Relaxed surfaces of InGa2AlO6 (P-1)

Miller indices refer to the conventional cell with roughly a = 6.2 Å, b = 6.4 Å, c = 6.7 Å, alpha = 71.3°, beta = 62.5°, gamma = 76.1°. A slab's termination, or an adsorbate's site, needn't be the most stable one. Unless it was free, the lattice is the bulk crystal's, which may come from another functional.

A (010) slab (4 Al, 8 Ga, 4 In and 24 O atoms), relaxed in r2SCAN:
40
Lattice="6.2385 0 0 -3.1147 5.836 0 0 0 24.7028" pbc="T T F"
O 1.808 1.288 7.332
O 4.535 1.299 7.319
O -1.375 4.593 7.316
O 1.483 4.589 7.277
In 0.045 0.07 7.477
Al 0.064 5.827 7.635
Ga 1.655 2.954 8.141
Ga -1.553 2.948 8.163
O 0.059 2.85 9.062
O 3.161 3.044 9.268
O 0.088 5.727 9.458
O 0.028 0.096 9.587
Ga 1.641 0.017 10.447
Ga 4.706 0.018 10.56
In 0.075 2.814 11.164
Al 3.168 2.908 11.206
O 1.81 1.617 11.304
O 4.553 1.661 11.334
O -1.606 4.24 11.352
O 1.732 4.248 11.474
O 3.099 3.068 13.229
O 0.198 3.076 13.351
O 0.278 5.655 13.369
O 3.021 5.699 13.399
Al 1.663 4.408 13.497
In -1.482 4.502 13.538
Ga 3.24 1.462 14.143
Ga 0.066 1.464 14.256
O 1.679 1.385 15.115
O 4.743 1.589 15.244
O 1.67 4.273 15.435
O -1.466 4.466 15.641
Ga 0.145 4.368 16.54
Ga 3.176 4.362 16.562
Al 4.766 1.489 17.067
In 1.662 1.41 17.226
O -0.101 0.192 17.371
O 3.411 0.182 17.383
O -0.032 2.724 17.387
O 3.348 2.727 17.426
